Relaxed structures from a DFT study of the reaction Ge2H6(g) + H* → GeH3* + GeH4(g) (exchange with a surface group; the molecule's Ge atom gives one of its own H atoms to the leaving group, and takes the surface's) at a surface Ge atom next to Si on H-covered Si(001)-2×1

They can include metastable forms and reference structures, such as a clean host or a free molecule. Learned potentials proposed many of the starting structures, and made any amorphous part.

A slab (Ge3H54Si111), relaxed in r2SCAN+rVV10 with the first 64 atoms held:
168
Lattice="15.3748 0 0 0 15.3748 0 0 0 27.5" pbc="T T F"
H 1.922 0.789 6
H 5.766 0.789 6
H 9.609 0.789 6
H 13.453 0.789 6
H 1.922 3.055 6
H 5.766 3.055 6
H 9.609 3.055 6
H 13.453 3.055 6
H 1.922 4.633 6
H 5.766 4.633 6
H 9.609 4.633 6
H 13.453 4.633 6
H 1.922 6.899 6
H 5.766 6.899 6
H 9.609 6.899 6
H 13.453 6.899 6
H 1.922 8.476 6
H 5.766 8.476 6
H 9.609 8.476 6
H 13.453 8.476 6
H 1.922 10.742 6
H 5.766 10.742 6
H 9.609 10.742 6
H 13.453 10.742 6
H 1.922 12.32 6
H 5.766 12.32 6
H 9.609 12.32 6
H 13.453 12.32 6
H 1.922 14.586 6
H 5.766 14.586 6
H 9.609 14.586 6
H 13.453 14.586 6
Si 1.922 1.922 6.968
Si 5.766 1.922 6.968
Si 9.609 1.922 6.968
Si 13.453 1.922 6.968
Si 1.922 5.766 6.968
Si 5.766 5.766 6.968
Si 9.609 5.766 6.968
Si 13.453 5.766 6.968
Si 1.922 9.609 6.968
Si 5.766 9.609 6.968
Si 9.609 9.609 6.968
Si 13.453 9.609 6.968
Si 1.922 13.453 6.968
Si 5.766 13.453 6.968
Si 9.609 13.453 6.968
Si 13.453 13.453 6.968
Si 0 1.922 8.327
Si 3.844 1.922 8.327
Si 7.687 1.922 8.327
Si 11.531 1.922 8.327
Si 0 5.766 8.327
Si 3.844 5.766 8.327
Si 7.687 5.766 8.327
Si 11.531 5.766 8.327
Si 0 9.609 8.327
Si 3.844 9.609 8.327
Si 7.687 9.609 8.327
Si 11.531 9.609 8.327
Si 0 13.453 8.327
Si 3.844 13.453 8.327
Si 7.687 13.453 8.327
Si 11.531 13.453 8.327
Si 3.878 0 9.685
Si 7.653 0 9.685
Si 11.563 -0.001 9.681
Si 15.344 -0.001 9.682
Si 3.877 3.843 9.685
Si 7.654 3.844 9.686
Si 11.563 3.843 9.683
Si 15.344 3.843 9.683
Si 3.879 7.687 9.686
Si 7.653 7.687 9.686
Si 11.56 7.688 9.683
Si 15.343 7.688 9.682
Si 3.877 11.531 9.684
Si 7.655 11.531 9.685
Si 11.564 11.531 9.683
Si 15.343 11.531 9.683
Si 1.923 -0.001 10.957
Si 9.609 -0.001 10.956
Si 1.923 3.843 10.96
Si 9.609 3.844 10.961
Si 1.923 7.688 10.957
Si 9.606 7.688 10.961
Si 1.922 11.531 10.958
Si 9.611 11.531 10.958
Si 5.765 0.003 11.131
Si 5.765 3.843 11.131
Si 13.454 3.843 11.119
Si 5.766 7.684 11.134
Si 13.452 7.692 11.118
Si 5.765 11.532 11.127
Si 13.454 11.532 11.122
Si 13.453 15.37 11.117
Si 1.923 1.92 12.275
Si 9.609 1.919 12.273
Si 1.923 5.767 12.275
Si 9.607 5.767 12.278
Si 1.921 9.609 12.273
Si 9.608 9.611 12.277
Si 1.922 13.453 12.274
Si 9.61 13.454 12.273
Si 5.765 1.924 12.539
Si 13.453 1.915 12.512
Si 5.763 5.76 12.54
Si 13.453 5.77 12.512
Si 5.763 9.611 12.53
Si 13.453 9.612 12.523
Si 5.765 13.455 12.53
Si 13.453 13.452 12.524
Si 0.101 1.914 13.756
Si 3.73 1.92 13.779
Si 7.801 1.915 13.776
Si 11.431 1.914 13.755
Si 7.798 5.746 13.776
Si 0.1 5.772 13.755
Si 3.729 5.766 13.78
Si 11.432 5.77 13.757
Si 0.107 9.61 13.765
Si 3.731 9.609 13.77
Si 7.795 9.631 13.766
Si 11.426 9.613 13.767
Si 0.108 13.452 13.765
Si 3.732 13.454 13.77
Si 7.798 13.459 13.767
Si 11.423 13.453 13.765
Si 0.71 -0.001 14.985
Si 10.821 0 14.985
Si 0.682 3.843 14.968
Si 3.081 3.843 14.976
Si 8.448 3.832 14.976
Si 10.847 3.841 14.969
Si 0.71 7.688 14.984
Si 3.118 7.69 14.993
Ge 8.409 7.691 15.029
Si 10.854 7.688 14.992
Si 0.715 11.531 14.986
Si 3.123 11.531 14.988
Si 8.406 11.543 14.989
Si 10.815 11.534 14.988
Si 3.118 15.372 14.993
Si 8.413 15.372 14.993
H 5.757 5.569 16.324
H 0.17 0.001 16.377
H 11.362 0.002 16.377
H 5.756 2.096 16.387
H 0.152 3.843 16.364
H 3.548 3.842 16.393
H 7.979 3.833 16.392
H 11.376 3.84 16.365
H 0.169 7.686 16.376
H 3.647 7.698 16.388
H 11.404 7.687 16.379
H 0.177 11.531 16.379
H 3.657 11.531 16.382
H 7.87 11.54 16.382
H 11.352 11.536 16.38
H 3.647 15.366 16.389
H 7.882 15.366 16.388
H 7.862 7.699 16.463
Ge 5.769 2.654 17.81
Ge 5.77 5.064 17.767
H 7.019 5.617 18.448
H 4.534 2.128 18.536
H 7.017 2.127 18.514
H 4.536 5.62 18.473

A slab (Ge3H54Si111), relaxed in r2SCAN+rVV10 with the first 64 atoms held:
168
Lattice="15.3748 0 0 0 15.3748 0 0 0 27.5" pbc="T T F"
H 1.922 0.789 6
H 5.766 0.789 6
H 9.609 0.789 6
H 13.453 0.789 6
H 1.922 3.055 6
H 5.766 3.055 6
H 9.609 3.055 6
H 13.453 3.055 6
H 1.922 4.633 6
H 5.766 4.633 6
H 9.609 4.633 6
H 13.453 4.633 6
H 1.922 6.899 6
H 5.766 6.899 6
H 9.609 6.899 6
H 13.453 6.899 6
H 1.922 8.476 6
H 5.766 8.476 6
H 9.609 8.476 6
H 13.453 8.476 6
H 1.922 10.742 6
H 5.766 10.742 6
H 9.609 10.742 6
H 13.453 10.742 6
H 1.922 12.32 6
H 5.766 12.32 6
H 9.609 12.32 6
H 13.453 12.32 6
H 1.922 14.586 6
H 5.766 14.586 6
H 9.609 14.586 6
H 13.453 14.586 6
Si 1.922 1.922 6.968
Si 5.766 1.922 6.968
Si 9.609 1.922 6.968
Si 13.453 1.922 6.968
Si 1.922 5.766 6.968
Si 5.766 5.766 6.968
Si 9.609 5.766 6.968
Si 13.453 5.766 6.968
Si 1.922 9.609 6.968
Si 5.766 9.609 6.968
Si 9.609 9.609 6.968
Si 13.453 9.609 6.968
Si 1.922 13.453 6.968
Si 5.766 13.453 6.968
Si 9.609 13.453 6.968
Si 13.453 13.453 6.968
Si 0 1.922 8.327
Si 3.844 1.922 8.327
Si 7.687 1.922 8.327
Si 11.531 1.922 8.327
Si 0 5.766 8.327
Si 3.844 5.766 8.327
Si 7.687 5.766 8.327
Si 11.531 5.766 8.327
Si 0 9.609 8.327
Si 3.844 9.609 8.327
Si 7.687 9.609 8.327
Si 11.531 9.609 8.327
Si 0 13.453 8.327
Si 3.844 13.453 8.327
Si 7.687 13.453 8.327
Si 11.531 13.453 8.327
Si 3.876 0 9.683
Si 7.655 0 9.683
Si 11.564 0 9.683
Si 15.34 0.001 9.682
Si 3.877 3.843 9.683
Si 7.656 3.844 9.684
Si 11.564 3.843 9.683
Si 15.341 3.843 9.681
Si 3.877 7.688 9.686
Si 7.654 7.688 9.685
Si 11.562 7.688 9.687
Si 15.342 7.688 9.685
Si 3.877 11.531 9.685
Si 7.655 11.53 9.685
Si 11.564 11.531 9.684
Si 15.343 11.53 9.684
Si 1.92 0.002 10.954
Si 9.61 0 10.957
Si 1.92 3.841 10.953
Si 9.61 3.844 10.959
Si 1.922 7.69 10.961
Si 9.607 7.689 10.964
Si 1.923 11.528 10.96
Si 9.61 11.53 10.96
Si 5.766 0.001 11.123
Si 13.452 0.001 11.125
Si 5.766 3.842 11.123
Si 13.453 3.842 11.123
Si 5.767 7.69 11.13
Si 13.453 7.688 11.127
Si 5.765 11.53 11.127
Si 13.454 11.532 11.124
Si 1.921 1.922 12.272
Si 9.61 1.921 12.273
Si 1.917 5.762 12.266
Si 9.608 5.765 12.278
Si 1.926 9.609 12.285
Si 9.606 9.611 12.282
Si 1.917 13.456 12.266
Si 9.61 13.454 12.273
Si 5.765 1.921 12.526
Si 13.453 1.922 12.526
Si 5.766 5.762 12.524
Si 13.452 5.762 12.523
Si 5.764 9.611 12.536
Si 13.455 9.612 12.528
Si 5.768 13.455 12.523
Si 13.452 13.454 12.526
Si 0.109 1.921 13.766
Si 3.734 1.922 13.766
Si 7.797 1.917 13.765
Si 11.422 1.922 13.767
Si 7.793 5.744 13.767
Si 0.107 5.763 13.763
Si 3.731 5.759 13.753
Si 11.425 5.762 13.767
Si 0.109 9.611 13.774
Si 3.738 9.608 13.787
Si 7.793 9.631 13.776
Si 11.426 9.613 13.769
Si 0.108 13.454 13.765
Si 3.732 13.46 13.751
Si 7.797 13.459 13.766
Si 11.422 13.455 13.766
Si 0.718 0 14.985
Si 3.126 -0.001 14.983
Si 8.406 0.001 14.987
Si 10.814 0 14.987
Si 0.717 3.843 14.985
Si 3.125 3.844 14.983
Si 8.404 3.832 14.989
Si 10.813 3.841 14.988
Si 0.712 7.682 14.987
Si 3.118 7.67 14.979
Ge 8.408 7.685 15.027
Si 10.853 7.687 14.992
Si 0.717 11.536 14.99
Si 3.124 11.548 14.977
Si 8.407 11.546 14.993
Si 10.815 11.535 14.989
H 0.183 -0.001 16.379
H 7.869 0 16.38
H 11.35 0 16.38
H 0.181 3.844 16.378
H 7.867 3.834 16.382
H 11.349 3.84 16.381
H 3.663 3.851 16.376
H 3.65 7.613 16.371
H 0.179 7.674 16.382
H 11.399 7.686 16.382
H 0.185 11.543 16.386
H 11.353 11.538 16.382
H 3.67 11.604 16.364
H 7.876 11.552 16.389
H 3.664 15.368 16.376
H 7.869 7.676 16.465
H 5.647 9.671 16.533
H 2.17 9.525 17.627
Ge 5.423 9.342 18.007
H 5.689 7.854 18.209
Ge 3.187 9.888 18.706
H 6.437 10.131 18.832
H 3.055 11.378 19.001
H 2.841 9.109 19.972

A slab (Ge3H54Si111), relaxed in r2SCAN+rVV10 with the first 64 atoms held:
168
Lattice="15.3748 0 0 0 15.3748 0 0 0 27.5" pbc="T T F"
H 1.922 0.789 6
H 5.766 0.789 6
H 9.609 0.789 6
H 13.453 0.789 6
H 1.922 3.055 6
H 5.766 3.055 6
H 9.609 3.055 6
H 13.453 3.055 6
H 1.922 4.633 6
H 5.766 4.633 6
H 9.609 4.633 6
H 13.453 4.633 6
H 1.922 6.899 6
H 5.766 6.899 6
H 9.609 6.899 6
H 13.453 6.899 6
H 1.922 8.476 6
H 5.766 8.476 6
H 9.609 8.476 6
H 13.453 8.476 6
H 1.922 10.742 6
H 5.766 10.742 6
H 9.609 10.742 6
H 13.453 10.742 6
H 1.922 12.32 6
H 5.766 12.32 6
H 9.609 12.32 6
H 13.453 12.32 6
H 1.922 14.586 6
H 5.766 14.586 6
H 9.609 14.586 6
H 13.453 14.586 6
Si 1.922 1.922 6.968
Si 5.766 1.922 6.968
Si 9.609 1.922 6.968
Si 13.453 1.922 6.968
Si 1.922 5.766 6.968
Si 5.766 5.766 6.968
Si 9.609 5.766 6.968
Si 13.453 5.766 6.968
Si 1.922 9.609 6.968
Si 5.766 9.609 6.968
Si 9.609 9.609 6.968
Si 13.453 9.609 6.968
Si 1.922 13.453 6.968
Si 5.766 13.453 6.968
Si 9.609 13.453 6.968
Si 13.453 13.453 6.968
Si 0 1.922 8.327
Si 3.844 1.922 8.327
Si 7.687 1.922 8.327
Si 11.531 1.922 8.327
Si 0 5.766 8.327
Si 3.844 5.766 8.327
Si 7.687 5.766 8.327
Si 11.531 5.766 8.327
Si 0 9.609 8.327
Si 3.844 9.609 8.327
Si 7.687 9.609 8.327
Si 11.531 9.609 8.327
Si 0 13.453 8.327
Si 3.844 13.453 8.327
Si 7.687 13.453 8.327
Si 11.531 13.453 8.327
Si 3.876 0 9.684
Si 7.654 0 9.683
Si 11.565 0 9.683
Si 15.342 0 9.684
Si 3.876 3.843 9.684
Si 7.656 3.844 9.685
Si 11.564 3.843 9.684
Si 15.342 3.843 9.684
Si 3.877 7.687 9.685
Si 7.654 7.688 9.684
Si 11.562 7.687 9.685
Si 15.341 7.687 9.684
Si 3.876 11.531 9.683
Si 7.655 11.531 9.684
Si 11.565 11.531 9.683
Si 15.342 11.531 9.684
Si 1.922 0 10.958
Si 9.61 -0.001 10.955
Si 1.922 3.843 10.958
Si 9.611 3.844 10.96
Si 1.921 7.687 10.958
Si 9.607 7.689 10.96
Si 1.922 11.531 10.958
Si 9.611 11.53 10.958
Si 5.765 0 11.125
Si 13.453 0 11.125
Si 5.765 3.842 11.125
Si 13.453 3.842 11.125
Si 5.766 7.688 11.127
Si 13.452 7.688 11.126
Si 5.765 11.532 11.125
Si 13.454 11.532 11.125
Si 1.922 1.922 12.274
Si 9.61 1.918 12.273
Si 1.921 5.765 12.274
Si 9.607 5.767 12.276
Si 1.921 9.609 12.274
Si 9.608 9.61 12.277
Si 1.922 13.453 12.274
Si 9.61 13.453 12.272
Si 5.765 1.92 12.527
Si 13.453 1.921 12.527
Si 5.763 5.764 12.527
Si 13.453 5.764 12.526
Si 5.763 9.612 12.527
Si 13.452 9.611 12.527
Si 5.765 13.454 12.527
Si 13.453 13.453 12.527
Si 0.109 1.921 13.768
Si 3.734 1.922 13.768
Si 7.798 1.914 13.766
Si 11.422 1.918 13.767
Si 7.793 5.746 13.764
Si 0.108 5.765 13.768
Si 3.733 5.765 13.768
Si 11.423 5.766 13.766
Si 0.108 9.609 13.767
Si 3.733 9.61 13.768
Si 7.793 9.63 13.765
Si 11.423 9.611 13.769
Si 0.109 13.453 13.767
Si 3.734 13.453 13.768
Si 7.797 13.458 13.764
Si 11.421 13.454 13.766
Si 0.717 0 14.987
Si 3.126 0 14.987
Si 0.717 3.843 14.987
Si 3.125 3.843 14.988
Si 8.403 3.832 14.983
Si 10.815 3.843 14.981
Si 0.716 7.687 14.986
Si 3.125 7.687 14.987
Ge 8.4 7.688 15.027
Si 10.847 7.688 14.997
Si 0.717 11.531 14.987
Si 3.125 11.531 14.987
Si 8.404 11.543 14.987
Si 10.812 11.534 14.988
Si 8.406 15.372 14.99
Si 10.815 15.373 14.991
H 0.181 -0.001 16.381
H 3.661 0 16.381
H 0.181 3.843 16.381
H 3.661 3.844 16.382
H 7.842 3.834 16.366
H 11.378 3.848 16.362
H 0.181 7.687 16.38
H 3.66 7.688 16.381
H 11.399 7.691 16.384
H 0.181 11.531 16.381
H 3.661 11.532 16.381
H 7.866 11.541 16.38
H 11.348 11.536 16.381
H 7.861 15.365 16.38
H 11.358 15.365 16.382
H 7.842 7.69 16.458
H 9.52 1.933 17.554
H 9.721 5.696 17.654
Ge 10.021 2.641 18.809
H 11.544 2.582 18.817
Ge 9.259 4.917 18.882
H 7.737 4.968 18.941
H 9.499 1.885 20.028
H 9.817 5.604 20.126

A slab (Ge2H50Si111), relaxed in r2SCAN+rVV10 with the first 64 atoms held:
163
Lattice="15.3748 0 0 0 15.3748 0 0 0 27.5" pbc="T T F"
H 1.922 0.789 6
H 5.766 0.789 6
H 9.609 0.789 6
H 13.453 0.789 6
H 1.922 3.055 6
H 5.766 3.055 6
H 9.609 3.055 6
H 13.453 3.055 6
H 1.922 4.633 6
H 5.766 4.633 6
H 9.609 4.633 6
H 13.453 4.633 6
H 1.922 6.899 6
H 5.766 6.899 6
H 9.609 6.899 6
H 13.453 6.899 6
H 1.922 8.476 6
H 5.766 8.476 6
H 9.609 8.476 6
H 13.453 8.476 6
H 1.922 10.742 6
H 5.766 10.742 6
H 9.609 10.742 6
H 13.453 10.742 6
H 1.922 12.32 6
H 5.766 12.32 6
H 9.609 12.32 6
H 13.453 12.32 6
H 1.922 14.586 6
H 5.766 14.586 6
H 9.609 14.586 6
H 13.453 14.586 6
Si 1.922 1.922 6.968
Si 5.766 1.922 6.968
Si 9.609 1.922 6.968
Si 13.453 1.922 6.968
Si 1.922 5.766 6.968
Si 5.766 5.766 6.968
Si 9.609 5.766 6.968
Si 13.453 5.766 6.968
Si 1.922 9.609 6.968
Si 5.766 9.609 6.968
Si 9.609 9.609 6.968
Si 13.453 9.609 6.968
Si 1.922 13.453 6.968
Si 5.766 13.453 6.968
Si 9.609 13.453 6.968
Si 13.453 13.453 6.968
Si 0 1.922 8.327
Si 3.844 1.922 8.327
Si 7.687 1.922 8.327
Si 11.531 1.922 8.327
Si 0 5.766 8.327
Si 3.844 5.766 8.327
Si 7.687 5.766 8.327
Si 11.531 5.766 8.327
Si 0 9.609 8.327
Si 3.844 9.609 8.327
Si 7.687 9.609 8.327
Si 11.531 9.609 8.327
Si 0 13.453 8.327
Si 3.844 13.453 8.327
Si 7.687 13.453 8.327
Si 11.531 13.453 8.327
Si 3.876 0 9.684
Si 7.654 0 9.684
Si 11.565 0 9.683
Si 15.342 0 9.684
Si 3.877 3.843 9.683
Si 7.655 3.844 9.685
Si 11.565 3.843 9.683
Si 15.343 3.843 9.683
Si 3.877 7.687 9.685
Si 7.654 7.687 9.685
Si 11.562 7.687 9.686
Si 15.341 7.688 9.684
Si 3.876 11.531 9.684
Si 7.655 11.531 9.685
Si 11.565 11.532 9.683
Si 15.343 11.531 9.683
Si 1.922 0 10.958
Si 9.61 0 10.957
Si 1.922 3.844 10.958
Si 9.611 3.843 10.957
Si 1.921 7.687 10.958
Si 9.607 7.687 10.962
Si 1.922 11.531 10.958
Si 9.611 11.531 10.958
Si 5.764 0 11.125
Si 13.453 0 11.126
Si 5.765 3.843 11.125
Si 13.454 3.842 11.123
Si 5.766 7.687 11.128
Si 13.451 7.687 11.126
Si 5.765 11.532 11.125
Si 13.454 11.533 11.123
Si 1.922 1.922 12.274
Si 9.61 1.921 12.273
Si 1.921 5.765 12.274
Si 9.609 5.763 12.275
Si 1.921 9.609 12.274
Si 9.608 9.611 12.276
Si 1.922 13.453 12.274
Si 9.61 13.453 12.272
Si 5.764 1.921 12.527
Si 13.452 1.922 12.527
Si 5.763 5.764 12.528
Si 13.452 5.762 12.524
Si 5.763 9.611 12.529
Si 13.452 9.613 12.524
Si 5.764 13.454 12.527
Si 13.452 13.453 12.527
Si 0.109 1.922 13.767
Si 3.734 1.922 13.768
Si 7.796 1.917 13.765
Si 11.421 1.922 13.768
Si 7.795 5.746 13.762
Si 0.107 5.764 13.765
Si 3.732 5.766 13.77
Si 11.424 5.761 13.767
Si 0.107 9.611 13.765
Si 3.732 9.609 13.77
Si 7.794 9.628 13.763
Si 11.424 9.614 13.768
Si 0.109 13.453 13.767
Si 3.734 13.453 13.768
Si 7.796 13.458 13.764
Si 11.421 13.453 13.767
Si 0.717 0 14.987
Si 3.125 0 14.988
Si 8.405 0 14.986
Si 10.813 0 14.987
Si 0.716 3.844 14.987
Si 3.124 3.843 14.988
Si 8.402 3.833 14.987
Si 10.811 3.842 14.99
Si 0.71 7.687 14.983
Si 3.117 7.687 14.987
Ge 8.397 7.687 15.035
Si 10.845 7.687 14.986
Si 0.716 11.531 14.987
Si 3.125 11.531 14.988
Si 8.402 11.542 14.987
Si 10.81 11.534 14.99
H 0.181 0 16.381
H 3.66 0 16.382
H 7.868 -0.001 16.379
H 11.349 0 16.381
H 0.179 3.844 16.38
H 3.659 3.844 16.383
H 7.864 3.833 16.38
H 11.347 3.842 16.383
H 0.175 7.687 16.377
H 3.638 7.688 16.385
H 11.386 7.687 16.378
H 0.18 11.53 16.381
H 3.661 11.532 16.382
H 7.862 11.545 16.38
H 11.346 11.534 16.384
H 6.055 7.614 17.323
Ge 7.58 7.677 17.305
H 8.134 6.465 18.048
H 8.031 8.944 18.025
